Relaxed structures: Pnma TiB(001) on Fd-3m Si(100)

4 cells of TiB(001) on 5 of Si(100), with [120] along [01-3]; the film is strained by −0.4% and −0.5% in the plane and +0.3% along its normal. The learned potential PET-MAD placed the film on the substrate, for up to three pairs of terminations. DFT then relaxed up to 6 Å on each side of the interface, with the rest of the substrate held and the rest of the film rigid, and the same atoms of each slab alone.

The interface (48 B, 10 H, 85 Si and 48 Ti atoms), relaxed in r2SCAN+rVV10:
191
Lattice="3.8403 7.6806 0 -7.6806 3.8403 0 0 0 50.4" pbc="T T F"
H -1.918 1.659 6.804
H -5.758 5.5 6.804
H -1.918 5.5 6.804
H 1.923 5.5 6.804
H -1.918 9.34 6.804
H -5.766 3.691 7.954
H -1.926 3.691 7.954
H -5.766 7.531 7.954
H -1.926 7.531 7.954
H 1.915 7.531 7.954
Si -1.92 2.223 8.178
Si -5.761 6.063 8.178
Si -1.92 6.063 8.178
Si 1.92 6.063 8.178
Si -1.92 9.904 8.178
Si -0.001 1.895 9.469
Si -3.842 5.736 9.469
Si -0.001 5.736 9.469
Si -3.842 9.576 9.469
Si -0.001 9.576 9.469
Si -3.84 3.818 10.825
Si 0 3.818 10.825
Si -3.84 7.658 10.825
Si 0 7.658 10.825
Si -3.84 11.498 10.825
Si -5.761 3.842 12.181
Si -1.921 3.842 12.181
Si 1.92 3.842 12.181
Si -1.921 7.683 12.181
Si 1.92 7.683 12.181
Si -1.92 1.92 13.536
Si -5.76 5.76 13.536
Si -1.92 5.76 13.536
Si 1.92 5.76 13.536
Si -1.92 9.601 13.536
Si -3.84 1.92 14.894
Si 0 1.92 14.894
Si -3.84 5.76 14.894
Si 0 5.76 14.894
Si -3.84 9.601 14.894
Si 0 0 16.252
Si -3.84 3.84 16.252
Si 0 3.84 16.252
Si -3.84 7.681 16.252
Si 0 7.681 16.252
Si -5.76 3.84 17.609
Si -1.92 3.84 17.609
Si 1.92 3.84 17.609
Si -1.92 7.681 17.609
Si 1.92 7.681 17.609
Si -1.92 1.92 18.967
Si -5.76 5.76 18.967
Si -1.92 5.76 18.967
Si 1.92 5.76 18.967
Si -1.92 9.601 18.967
Si -3.84 1.92 20.325
Si 0 1.92 20.325
Si -3.84 5.76 20.325
Si 0 5.76 20.325
Si -3.84 9.601 20.325
Si 0 0 21.682
Si -3.84 3.84 21.682
Si 0 3.84 21.682
Si -3.84 7.681 21.682
Si 0 7.681 21.682
Si -5.76 3.84 23.04
Si -1.92 3.84 23.04
Si 1.92 3.84 23.04
Si -1.92 7.681 23.04
Si 1.92 7.681 23.04
Si -1.92 1.92 24.398
Si -5.76 5.76 24.398
Si -1.92 5.76 24.398
Si 1.92 5.76 24.398
Si -1.92 9.601 24.398
Si -3.838 1.973 25.729
Si -3.865 5.819 25.734
Si 0.018 1.88 25.753
Si 0.025 5.681 25.767
Si -3.854 9.614 25.792
Si 0.094 7.677 26.981
Si -3.927 3.929 27.072
Si 0.055 3.731 27.172
Si -7.674 3.85 27.177
Si -3.938 7.694 27.166
Si -1.865 7.685 28.231
Si -1.989 3.75 28.354
Si 1.9 7.737 28.535
Si -5.777 3.925 28.588
Si 1.905 3.85 28.745
Si -1.269 5.741 29.356
Si -1.429 9.512 29.609
Si -2.901 1.98 29.661
Si 1.126 5.868 29.882
Si -6.016 5.731 30.22
Ti -1.082 1.02 31.113
Ti -2.052 3.953 31.108
Ti -3.056 6.832 31.058
Ti -4.038 9.785 31.067
B 0.023 3.017 31.322
B -0.869 5.966 31.339
B -6.705 4.023 31.392
B -1.945 8.86 31.4
B -0.108 4.586 32.126
B -1.111 7.502 32.138
B 0.845 1.743 32.244
Ti -4.636 4.719 32.231
Ti -5.593 7.601 32.166
Ti 0.129 9.514 32.176
B -2.055 10.416 32.202
Ti 1.097 6.644 32.303
Ti -0.838 2.775 33.425
Ti -1.797 5.657 33.391
Ti -2.769 8.55 33.406
B -2.996 3.653 33.487
B 2.763 5.584 33.488
B -3.961 6.546 33.478
B 1.795 8.474 33.492
Ti -3.734 11.43 33.451
B -2.874 2.109 34.383
B -3.815 4.992 34.383
B 1.933 6.91 34.416
B -4.784 7.868 34.366
Ti -5.025 2.996 34.506
Ti 0.73 4.905 34.495
Ti -5.978 5.869 34.504
Ti -0.235 7.787 34.498
Ti -1.189 1.071 35.674
Ti -2.148 3.951 35.663
Ti -3.108 6.831 35.661
Ti -4.066 9.705 35.67
B 0.015 3.071 35.778
B -6.706 4.031 35.784
B -0.948 5.948 35.779
B -1.907 8.83 35.778
B 0.842 1.746 36.679
B -0.118 4.626 36.679
B -1.078 7.506 36.679
B -2.038 10.387 36.679
Ti -4.674 4.708 36.784
Ti 1.086 6.628 36.784
Ti -5.634 7.588 36.784
Ti 0.126 9.508 36.784
Ti -0.833 2.787 37.949
Ti -1.794 5.667 37.949
Ti -2.754 8.547 37.949
Ti -3.714 11.428 37.949
B -2.998 3.667 38.054
B 2.762 5.587 38.054
B -3.958 6.547 38.054
B 1.802 8.467 38.054
B -2.865 2.111 38.952
B -3.825 4.992 38.952
B 1.936 6.912 38.952
B -4.785 7.872 38.952
Ti -5.031 2.99 39.06
Ti 0.729 4.91 39.06
Ti -5.991 5.87 39.06
Ti -0.231 7.79 39.06
Ti -1.198 1.067 40.224
Ti -2.159 3.947 40.224
Ti -3.119 6.828 40.224
Ti -4.079 9.708 40.224
B 0.005 3.069 40.336
B -6.715 4.029 40.336
B -0.955 5.949 40.336
B -1.915 8.829 40.336
B 0.83 1.744 41.242
B -0.13 4.624 41.242
B -1.09 7.505 41.242
B -2.05 10.385 41.242
Ti -4.697 4.702 41.298
Ti 1.064 6.622 41.298
Ti -5.657 7.582 41.298
Ti 0.104 9.502 41.298
Ti -0.846 2.784 42.509
Ti -1.806 5.664 42.509
Ti -2.766 8.544 42.509
Ti -3.726 11.424 42.509
B -2.982 3.674 42.668
B 2.778 5.594 42.668
B -3.942 6.554 42.668
B 1.818 8.474 42.668
B -2.939 2.088 43.349
B -3.899 4.968 43.349
B 1.861 6.889 43.349
B -4.859 7.849 43.349
Ti -4.905 3.034 43.628
Ti 0.856 4.954 43.628
Ti -5.865 5.914 43.628
Ti -0.104 7.834 43.628

The strained slab of Pnma TiB(001) alone (48 B and 48 Ti atoms), relaxed in r2SCAN+rVV10:
96
Lattice="3.8403 7.6806 0 -7.6806 3.8403 0 0 0 25.6" pbc="T T F"
Ti -1.044 1.105 6.496
Ti -2.005 3.986 6.496
Ti -2.965 6.866 6.496
Ti -3.925 9.746 6.496
B -0.071 3.03 6.843
B -6.792 3.99 6.843
B -1.031 5.91 6.843
B -1.991 8.79 6.843
B 0.846 1.736 7.558
B -0.114 4.616 7.558
Ti -4.669 4.697 7.647
Ti 1.091 6.618 7.647
B -1.074 7.496 7.558
Ti -5.629 7.578 7.647
Ti 0.131 9.498 7.647
B -2.034 10.376 7.558
Ti -0.83 2.777 8.894
B -2.983 3.659 8.896
B 2.778 5.58 8.896
Ti -1.79 5.657 8.894
B -3.943 6.54 8.896
Ti -2.75 8.537 8.894
B 1.817 8.46 8.896
Ti -3.71 11.418 8.894
B -2.852 2.103 9.802
B -3.812 4.983 9.802
B 1.948 6.903 9.802
B -4.772 7.863 9.802
Ti -5.009 2.984 9.924
Ti 0.751 4.904 9.924
Ti -5.969 5.864 9.924
Ti -0.209 7.785 9.924
Ti -1.177 1.061 11.1
Ti -2.137 3.941 11.1
Ti -3.097 6.822 11.1
Ti -4.057 9.702 11.1
B 0.034 3.065 11.216
B -6.687 4.025 11.216
B -0.926 5.945 11.216
B -1.886 8.825 11.216
B 0.858 1.74 12.113
B -0.102 4.62 12.113
B -1.062 7.5 12.113
B -2.022 10.38 12.113
Ti -4.658 4.701 12.218
Ti 1.103 6.621 12.218
Ti -5.618 7.581 12.218
Ti 0.143 9.502 12.218
Ti -0.817 2.78 13.383
Ti -1.777 5.661 13.383
Ti -2.737 8.541 13.383
Ti -3.697 11.421 13.383
B -2.982 3.66 13.489
B 2.779 5.58 13.489
B -3.942 6.54 13.489
B 1.819 8.461 13.489
B -2.849 2.105 14.386
B -3.808 4.985 14.386
B 1.952 6.905 14.386
B -4.769 7.865 14.386
Ti -5.015 2.983 14.494
Ti 0.746 4.904 14.494
Ti -5.975 5.864 14.494
Ti -0.214 7.784 14.494
Ti -1.182 1.061 15.659
Ti -2.142 3.941 15.659
Ti -3.102 6.821 15.659
Ti -4.062 9.702 15.659
B 0.022 3.062 15.771
B -6.699 4.022 15.771
B -0.938 5.942 15.771
B -1.899 8.823 15.771
B 0.846 1.738 16.677
B -0.114 4.618 16.677
Ti -4.68 4.695 16.732
Ti 1.08 6.615 16.732
B -1.074 7.498 16.677
Ti -5.641 7.576 16.732
Ti 0.12 9.496 16.732
B -2.034 10.378 16.677
Ti -0.829 2.777 17.943
Ti -1.789 5.658 17.943
Ti -2.75 8.538 17.943
Ti -3.71 11.418 17.943
B -2.966 3.668 18.102
B 2.795 5.588 18.102
B -3.926 6.548 18.102
B 1.835 8.468 18.102
B -2.923 2.082 18.783
B -3.883 4.962 18.783
B 1.877 6.882 18.783
B -4.843 7.842 18.783
Ti -4.888 3.027 19.062
Ti 0.872 4.947 19.062
Ti -5.848 5.907 19.062
Ti -0.088 7.828 19.062

The interface (48 B, 10 H, 85 Si and 48 Ti atoms), relaxed in r2SCAN+rVV10:
191
Lattice="3.8403 7.6806 0 -7.6806 3.8403 0 0 0 50.4" pbc="T T F"
H -1.918 1.659 6.929
H -5.758 5.5 6.929
H -1.918 5.5 6.929
H 1.923 5.5 6.929
H -1.918 9.34 6.929
H -5.766 3.691 8.079
H -1.926 3.691 8.079
H -5.766 7.531 8.079
H -1.926 7.531 8.079
H 1.915 7.531 8.079
Si -1.92 2.223 8.303
Si -5.761 6.063 8.303
Si -1.92 6.063 8.303
Si 1.92 6.063 8.303
Si -1.92 9.904 8.303
Si -0.001 1.895 9.594
Si -3.842 5.736 9.594
Si -0.001 5.736 9.594
Si -3.842 9.576 9.594
Si -0.001 9.576 9.594
Si -3.84 3.818 10.951
Si 0 3.818 10.951
Si -3.84 7.658 10.951
Si 0 7.658 10.951
Si -3.84 11.498 10.951
Si -5.761 3.842 12.307
Si -1.921 3.842 12.307
Si 1.92 3.842 12.307
Si -1.921 7.683 12.307
Si 1.92 7.683 12.307
Si -1.92 1.92 13.661
Si -5.76 5.76 13.661
Si -1.92 5.76 13.661
Si 1.92 5.76 13.661
Si -1.92 9.601 13.661
Si -3.84 1.92 15.019
Si 0 1.92 15.019
Si -3.84 5.76 15.019
Si 0 5.76 15.019
Si -3.84 9.601 15.019
Si 0 0 16.377
Si -3.84 3.84 16.377
Si 0 3.84 16.377
Si -3.84 7.681 16.377
Si 0 7.681 16.377
Si -5.76 3.84 17.735
Si -1.92 3.84 17.735
Si 1.92 3.84 17.735
Si -1.92 7.681 17.735
Si 1.92 7.681 17.735
Si -1.92 1.92 19.092
Si -5.76 5.76 19.092
Si -1.92 5.76 19.092
Si 1.92 5.76 19.092
Si -1.92 9.601 19.092
Si -3.84 1.92 20.45
Si 0 1.92 20.45
Si -3.84 5.76 20.45
Si 0 5.76 20.45
Si -3.84 9.601 20.45
Si 0 0 21.808
Si -3.84 3.84 21.808
Si 0 3.84 21.808
Si -3.84 7.681 21.808
Si 0 7.681 21.808
Si -5.76 3.84 23.166
Si -1.92 3.84 23.166
Si 1.92 3.84 23.166
Si -1.92 7.681 23.166
Si 1.92 7.681 23.166
Si -1.92 1.92 24.523
Si -5.76 5.76 24.523
Si -1.92 5.76 24.523
Si 1.92 5.76 24.523
Si -1.92 9.601 24.523
Si 0.007 1.988 25.879
Si -3.842 5.771 25.876
Si 0.007 5.779 25.897
Si -3.868 9.522 25.86
Si 0.008 9.572 25.888
Si 3.821 7.666 27.056
Si -3.784 3.833 27.19
Si 0.086 3.902 27.346
Si -3.892 7.638 27.303
Si 0.021 7.655 27.333
Si -5.794 3.713 28.344
Si -1.891 3.987 28.644
Si 2.113 8.038 28.588
Si -1.976 7.642 28.652
Si -5.704 7.758 28.888
Si 0.869 6.136 29.18
Si -6.265 5.51 29.732
Si -2.164 9.61 29.836
Si -1.726 5.781 30.207
Si -0.898 2.555 30.26
Ti -3.328 3.639 30.922
Ti 2.649 5.603 30.927
B 0.199 6.398 31.031
Ti -4.295 6.603 30.976
Ti 1.355 8.314 31.002
B 1.312 3.62 31.145
B -0.625 9.445 31.201
B -5.326 4.618 31.251
Ti -0.429 4.548 32.132
Ti -1.439 7.552 32.086
Ti 0.532 1.662 32.153
Ti -2.417 10.413 32.171
B -1.682 2.549 32.261
B -2.633 5.473 32.269
B 3.085 7.371 32.359
B -3.628 8.346 32.371
B -2.482 3.908 33.116
B -3.442 6.795 33.149
B -1.554 1.017 33.171
B -4.432 9.669 33.203
Ti -3.695 1.922 33.279
Ti -4.614 4.805 33.309
Ti 1.079 6.684 33.272
Ti -5.617 7.671 33.29
Ti -0.801 2.868 34.409
Ti -1.751 5.755 34.397
Ti -2.728 8.639 34.442
B -5.367 2.957 34.55
Ti -7.536 3.837 34.458
B 0.388 4.866 34.547
B -0.579 7.753 34.538
B -6.329 5.83 34.551
B 0.248 6.426 35.443
B 1.209 3.544 35.454
Ti -3.329 3.629 35.546
B -5.504 4.508 35.466
B -0.706 9.306 35.454
Ti 2.413 5.547 35.561
Ti -4.298 6.51 35.558
Ti 1.453 8.433 35.552
Ti 0.498 1.708 36.713
Ti -0.463 4.588 36.713
Ti -1.423 7.468 36.713
Ti -2.383 10.348 36.713
B -1.667 2.587 36.818
B -2.627 5.468 36.818
B 3.133 7.388 36.818
B -3.587 8.348 36.818
B -1.534 1.03 37.727
B -2.494 3.91 37.727
B -3.454 6.791 37.727
B -4.414 9.671 37.727
Ti -3.699 1.908 37.831
Ti -4.659 4.789 37.831
Ti 1.102 6.709 37.831
Ti -5.619 7.669 37.831
Ti -0.834 2.865 38.976
Ti -7.555 3.825 38.976
Ti -1.794 5.745 38.976
Ti -2.754 8.625 38.976
B -5.377 2.95 39.08
B 0.384 4.87 39.08
B -6.337 5.83 39.08
B -0.576 7.75 39.08
B 1.201 3.543 39.985
B -5.52 4.503 39.985
B 0.241 6.423 39.985
B -0.719 9.303 39.985
Ti -3.368 3.62 40.117
Ti 2.393 5.54 40.117
Ti -4.328 6.5 40.117
Ti 1.432 8.42 40.117
Ti 0.479 1.702 41.226
Ti -0.481 4.582 41.226
Ti -1.441 7.463 41.226
Ti -2.401 10.343 41.226
B -1.698 2.578 41.391
B -2.658 5.458 41.391
B 3.103 7.378 41.391
B -3.618 8.338 41.391
B -1.537 1.032 42.243
B -2.497 3.912 42.243
B -3.457 6.792 42.243
B -4.417 9.672 42.243
Ti -3.719 1.903 42.5
Ti -4.679 4.784 42.5
Ti 1.081 6.704 42.5
Ti -5.639 7.664 42.5
B -5.524 2.9 43.369
B 0.237 4.82 43.369
B -6.484 5.78 43.369
B -0.723 7.7 43.369
Ti -0.762 2.89 43.496
Ti -7.483 3.85 43.496
Ti -1.722 5.77 43.496
Ti -2.682 8.65 43.496

The strained slab of Pnma TiB(001) alone (48 B and 48 Ti atoms), relaxed in r2SCAN+rVV10:
96
Lattice="3.8403 7.6806 0 -7.6806 3.8403 0 0 0 25.6" pbc="T T F"
Ti -3.421 3.607 6.562
Ti 2.339 5.527 6.562
Ti -4.381 6.487 6.562
Ti 1.379 8.408 6.562
B 1.345 3.596 6.726
B -5.375 4.556 6.726
B 0.385 6.476 6.726
B -0.575 9.357 6.726
Ti 0.475 1.706 7.538
Ti -0.485 4.586 7.538
Ti -1.445 7.466 7.538
Ti -2.405 10.346 7.538
B -1.717 2.575 7.825
B -2.677 5.455 7.824
B 3.084 7.376 7.824
B -3.637 8.336 7.824
B -1.557 1.028 8.674
B -2.517 3.909 8.674
B -3.477 6.789 8.674
B -4.437 9.669 8.674
Ti -3.722 1.907 8.841
Ti -4.682 4.787 8.841
Ti 1.078 6.707 8.841
Ti -5.642 7.667 8.841
Ti -0.823 2.873 9.938
Ti -7.543 3.833 9.938
Ti -1.783 5.753 9.938
Ti -2.743 8.634 9.938
B -5.401 2.947 10.078
B 0.359 4.867 10.078
B -6.361 5.827 10.078
B -0.601 7.747 10.078
B 1.183 3.542 10.993
B -5.538 4.502 10.993
B 0.222 6.422 10.993
B -0.738 9.302 10.993
Ti -3.359 3.628 11.076
Ti 2.402 5.548 11.076
Ti -4.319 6.508 11.076
Ti 1.442 8.428 11.076
Ti 0.467 1.703 12.239
Ti -0.493 4.583 12.239
Ti -1.453 7.463 12.239
Ti -2.413 10.344 12.239
B -1.697 2.583 12.344
B -2.657 5.463 12.344
B 3.103 7.383 12.344
B -3.617 8.343 12.344
B -1.564 1.026 13.253
B -2.524 3.906 13.253
B -3.484 6.786 13.253
B -4.444 9.666 13.253
Ti -3.729 1.904 13.357
Ti -4.689 4.784 13.357
Ti 1.072 6.704 13.357
Ti -5.649 7.664 13.357
Ti -0.864 2.86 14.503
Ti -7.585 3.82 14.503
Ti -1.825 5.74 14.503
Ti -2.785 8.62 14.503
B -5.407 2.945 14.606
B 0.354 4.865 14.606
B -6.367 5.825 14.606
B -0.606 7.746 14.606
B 1.171 3.538 15.511
B -5.55 4.498 15.511
B 0.211 6.418 15.511
B -0.75 9.299 15.511
Ti -3.398 3.615 15.644
Ti 2.362 5.536 15.644
Ti -4.358 6.496 15.644
Ti 1.402 8.416 15.644
Ti 0.449 1.698 16.753
Ti -0.511 4.578 16.753
Ti -1.471 7.458 16.753
Ti -2.431 10.338 16.753
B -1.728 2.573 16.917
B -2.688 5.453 16.917
B 3.072 7.373 16.917
B -3.648 8.334 16.917
B -1.567 1.027 17.769
B -2.527 3.907 17.769
B -3.487 6.787 17.769
B -4.447 9.668 17.769
Ti -3.749 1.899 18.026
Ti -4.709 4.779 18.026
Ti 1.051 6.699 18.026
Ti -5.669 7.659 18.026
B -5.554 2.896 18.895
B 0.207 4.816 18.895
B -6.514 5.776 18.895
B -0.753 7.696 18.895
Ti -0.792 2.885 19.022
Ti -7.513 3.845 19.022
Ti -1.752 5.765 19.022
Ti -2.712 8.646 19.022

The interface (48 B, 10 H, 85 Si and 48 Ti atoms), relaxed in r2SCAN+rVV10:
191
Lattice="3.8403 7.6806 0 -7.6806 3.8403 0 0 0 50.4" pbc="T T F"
H -1.918 1.659 6.703
H -5.758 5.5 6.703
H -1.918 5.5 6.703
H 1.923 5.5 6.703
H -1.918 9.34 6.703
H -5.766 3.691 7.853
H -1.926 3.691 7.853
H -5.766 7.531 7.853
H -1.926 7.531 7.853
H 1.915 7.531 7.853
Si -1.92 2.223 8.076
Si -5.761 6.063 8.076
Si -1.92 6.063 8.076
Si 1.92 6.063 8.076
Si -1.92 9.904 8.076
Si -0.001 1.895 9.368
Si -3.842 5.736 9.368
Si -0.001 5.736 9.368
Si -3.842 9.576 9.368
Si -0.001 9.576 9.368
Si -3.84 3.818 10.724
Si 0 3.818 10.724
Si -3.84 7.658 10.724
Si 0 7.658 10.724
Si -3.84 11.498 10.724
Si -5.761 3.842 12.08
Si -1.921 3.842 12.08
Si 1.92 3.842 12.08
Si -1.921 7.683 12.08
Si 1.92 7.683 12.08
Si -1.92 1.92 13.435
Si -5.76 5.76 13.435
Si -1.92 5.76 13.435
Si 1.92 5.76 13.435
Si -1.92 9.601 13.435
Si -3.84 1.92 14.792
Si 0 1.92 14.792
Si -3.84 5.76 14.792
Si 0 5.76 14.792
Si -3.84 9.601 14.792
Si 0 0 16.15
Si -3.84 3.84 16.15
Si 0 3.84 16.15
Si -3.84 7.681 16.15
Si 0 7.681 16.15
Si -5.76 3.84 17.508
Si -1.92 3.84 17.508
Si 1.92 3.84 17.508
Si -1.92 7.681 17.508
Si 1.92 7.681 17.508
Si -1.92 1.92 18.866
Si -5.76 5.76 18.866
Si -1.92 5.76 18.866
Si 1.92 5.76 18.866
Si -1.92 9.601 18.866
Si -3.84 1.92 20.223
Si 0 1.92 20.223
Si -3.84 5.76 20.223
Si 0 5.76 20.223
Si -3.84 9.601 20.223
Si 0 0 21.581
Si -3.84 3.84 21.581
Si 0 3.84 21.581
Si -3.84 7.681 21.581
Si 0 7.681 21.581
Si -5.76 3.84 22.939
Si -1.92 3.84 22.939
Si 1.92 3.84 22.939
Si -1.92 7.681 22.939
Si 1.92 7.681 22.939
Si -1.92 1.92 24.297
Si -5.76 5.76 24.297
Si -1.92 5.76 24.297
Si 1.92 5.76 24.297
Si -1.92 9.601 24.297
Si -3.856 2.014 25.628
Si 0.029 5.656 25.633
Si -3.839 9.544 25.628
Si 0.02 1.938 25.702
Si -3.877 5.822 25.67
Si -0.009 7.675 26.769
Si -3.767 11.445 26.945
Si -3.876 3.938 27.058
Si -3.967 7.71 27.096
Si 0.088 3.821 27.174
Si -1.9 7.458 28.123
Si 1.897 7.749 28.062
Si -5.775 3.58 28.432
Si -1.94 4.111 28.376
Si -5.713 7.702 28.696
Si -1.847 2.012 29.325
Si -1.274 9.233 29.451
Si -1.275 5.919 29.788
Si 1.016 6.565 29.84
Si -6.116 4.74 30.424
B -5.284 6.68 30.375
B -2.334 7.637 30.401
B 0.52 8.547 30.466
B -0.357 1.76 30.58
B -3.871 7.422 31.171
Ti -1.091 3.809 31.345
B -1.928 1.608 31.372
B 0.892 2.693 31.383
Ti -3.908 2.859 31.372
Ti 1.828 4.774 31.377
B -1.01 8.402 31.394
Ti -3.03 9.593 31.385
Ti -4.837 5.721 32.431
Ti -1.999 6.572 32.356
Ti 0.905 7.522 32.414
Ti -0.101 0.853 32.529
B -5.766 3.52 32.702
B -2.875 4.442 32.7
B 0.007 5.393 32.743
B 2.893 6.353 32.738
B -4.212 3.667 33.526
B -1.329 4.592 33.536
Ti -2.212 2.417 33.624
B 1.558 5.551 33.562
Ti -4.105 8.168 33.617
Ti -1.242 9.144 33.605
B -3.245 10.356 33.55
Ti 0.684 3.382 33.653
Ti -6.041 4.386 34.803
Ti -3.172 5.333 34.79
Ti -0.292 6.291 34.798
Ti 2.586 7.247 34.809
B -0.369 1.719 34.905
B -5.16 6.526 34.897
B -2.282 7.479 34.896
B 0.588 8.441 34.896
B -1.926 1.593 35.801
B 0.957 2.553 35.812
B -3.839 7.351 35.796
B -0.963 8.313 35.794
Ti -3.932 2.797 35.901
Ti -1.045 3.754 35.91
Ti 1.838 4.712 35.911
Ti -2.957 9.518 35.903
Ti -0.082 0.872 37.068
Ti -4.883 5.672 37.068
Ti -2.003 6.632 37.068
Ti 0.878 7.592 37.068
B -5.763 3.507 37.173
B -2.882 4.467 37.173
B -0.002 5.427 37.173
B 2.878 6.388 37.173
B -4.206 3.64 38.082
B -1.325 4.6 38.082
B 1.555 5.56 38.082
B -3.245 10.361 38.082
Ti -2.203 2.436 38.186
Ti 0.677 3.396 38.186
Ti -4.124 8.196 38.186
Ti -1.243 9.156 38.186
Ti -6.039 4.338 39.336
Ti -3.159 5.298 39.336
Ti -0.278 6.258 39.336
Ti 2.602 7.218 39.336
B -0.362 1.71 39.426
B -5.163 6.511 39.426
B -2.283 7.471 39.426
B 0.598 8.431 39.426
B -1.918 1.575 40.324
B 0.962 2.535 40.324
B -3.838 7.336 40.324
B -0.958 8.296 40.324
Ti -3.914 2.763 40.484
Ti -1.034 3.723 40.484
Ti 1.847 4.683 40.484
Ti -2.954 9.483 40.484
Ti -0.085 0.878 41.616
Ti -4.885 5.679 41.616
Ti -2.005 6.639 41.616
Ti 0.875 7.599 41.616
B -5.753 3.477 41.71
B -2.872 4.437 41.71
B 0.008 5.397 41.71
B 2.888 6.358 41.71
B -4.211 3.65 42.644
B -1.33 4.61 42.644
B 1.55 5.57 42.644
B -3.251 10.37 42.644
Ti -2.204 2.432 42.75
Ti 0.676 3.392 42.75
Ti -4.124 8.193 42.75
Ti -1.244 9.153 42.75
Ti -6.052 4.382 43.757
Ti -3.171 5.342 43.757
Ti -0.291 6.302 43.757
Ti 2.589 7.263 43.757

The strained slab of Pnma TiB(001) alone (48 B and 48 Ti atoms), relaxed in r2SCAN+rVV10:
96
Lattice="3.8403 7.6806 0 -7.6806 3.8403 0 0 0 26.88" pbc="T T F"
B -0.463 2.009 6.974
B -5.264 6.809 6.975
B -2.383 7.77 6.975
B 0.497 8.73 6.975
B -1.97 1.728 7.386
B 0.911 2.688 7.386
B -3.89 7.488 7.386
B -1.009 8.448 7.386
Ti -3.997 3.009 7.604
Ti -1.116 3.969 7.604
Ti 1.764 4.929 7.604
Ti -3.037 9.73 7.604
Ti -0.06 0.8 8.727
Ti -4.86 5.601 8.727
Ti -1.98 6.561 8.727
Ti 0.9 7.521 8.727
B -5.762 3.504 8.957
B -2.881 4.464 8.957
B -0.001 5.424 8.957
B 2.879 6.384 8.957
Ti -2.198 2.413 9.797
Ti 0.683 3.373 9.797
B -4.203 3.628 9.795
B -1.323 4.588 9.795
B 1.558 5.548 9.795
Ti -4.118 8.173 9.797
Ti -1.238 9.133 9.797
B -3.243 10.349 9.795
Ti -6.055 4.384 11.04
Ti -3.175 5.344 11.04
Ti -0.294 6.304 11.04
Ti 2.586 7.264 11.04
B -0.371 1.734 11.1
B -5.171 6.534 11.1
B -2.291 7.494 11.1
B 0.589 8.454 11.1
B -1.93 1.609 12.005
B 0.951 2.569 12.005
B -3.85 7.369 12.005
B -0.969 8.329 12.005
Ti -3.927 2.799 12.124
Ti -1.046 3.759 12.124
Ti 1.834 4.72 12.124
Ti -2.967 9.52 12.124
Ti -0.087 0.883 13.282
Ti -4.888 5.684 13.282
Ti -2.008 6.644 13.282
Ti 0.873 7.604 13.282
B -5.768 3.519 13.387
B -2.887 4.479 13.387
B -0.007 5.439 13.387
B 2.873 6.399 13.387
B -4.211 3.652 14.296
B -1.33 4.612 14.296
B 1.55 5.572 14.296
B -3.251 10.373 14.296
Ti -2.208 2.448 14.4
Ti 0.672 3.408 14.4
Ti -4.128 8.208 14.4
Ti -1.248 9.168 14.4
B -0.367 1.722 15.641
Ti -6.044 4.35 15.551
Ti -3.164 5.31 15.551
Ti -0.283 6.27 15.551
B -5.168 6.523 15.641
Ti 2.597 7.23 15.551
B -2.288 7.483 15.641
B 0.593 8.443 15.641
B -1.923 1.587 16.539
B 0.957 2.547 16.539
B -3.843 7.348 16.539
B -0.963 8.308 16.539
Ti -3.919 2.775 16.699
Ti -1.039 3.735 16.699
Ti 1.842 4.695 16.699
Ti -2.959 9.495 16.699
Ti -0.09 0.89 17.83
Ti -4.89 5.691 17.83
Ti -2.01 6.651 17.83
Ti 0.87 7.611 17.83
B -5.758 3.489 17.925
B -2.877 4.449 17.925
B 0.003 5.41 17.925
B 2.883 6.37 17.925
B -4.216 3.662 18.859
B -1.335 4.622 18.859
B 1.545 5.582 18.859
B -3.256 10.383 18.859
Ti -2.209 2.444 18.964
Ti 0.671 3.404 18.964
Ti -4.129 8.205 18.964
Ti -1.249 9.165 18.964
Ti -6.057 4.394 19.972
Ti -3.176 5.354 19.972
Ti -0.296 6.314 19.972
Ti 2.584 7.275 19.972
